Relaxed crystal structures

TlAsS2 (Cc), relaxed in r2SCAN+rVV10:
{"group": "Cc", "cell": {"a": 13.248, "b": 5.72, "c": 5.634, "beta": 100.08}, "sites": [["Tl", "4a", 0.24, 0.251, 0.66], ["As", "4a", -0.0127, 0.2122, 0.0134], ["S", "4a", 0.9586, 0.1799, 0.5944], ["S", "4a", 0.1534, 0.2474, 0.1132]]}

AsS (Ccc2), relaxed in r2SCAN+rVV10:
{"group": "Ccc2", "cell": {"a": 13.281, "b": 5.393, "c": 5.326}, "sites": [["As", "8d", 0.1521, 0.2382, 0], ["S", "8d", 0.1221, 0.1722, 0.4097]]}

SbAsS3 (C2), relaxed in r2SCAN+rVV10:
{"group": "C2", "cell": {"a": 11.69, "b": 4.231, "c": 11.959, "beta": 121.51}, "sites": [["As", "4c", 0.1875, 0.865, 0.8637], ["Sb", "4c", 0.1841, 0.9296, 0.5876], ["S", "4c", 0.1162, 0.5078, 0.9549], ["S", "4c", 0.1041, 0.5438, 0.4008], ["S", "4c", 0.2953, 0.5724, 0.7814]]}

Na2As2SeS3 (P1), relaxed in r2SCAN+rVV10:
{"group": "P1", "cell": {"a": 6.953, "b": 5.728, "c": 5.65, "alpha": 90.52, "beta": 111.02, "gamma": 65.57}, "sites": [["Na", "1a", 0.456, 0.034, 0.67], ["Na", "1a", 0.4329, 0.5198, 0.1615], ["As", "1a", 0.0265, 0.2009, -0.0091], ["As", "1a", 0.0227, 0.7713, 0.5045], ["Se", "1a", 0.9378, 0.2283, 0.3819], ["S", "1a", 0.9486, 0.8458, 0.8798], ["S", "1a", 0.3996, 0.0355, 0.1444], ["S", "1a", 0.3955, 0.5658, 0.6451]]}
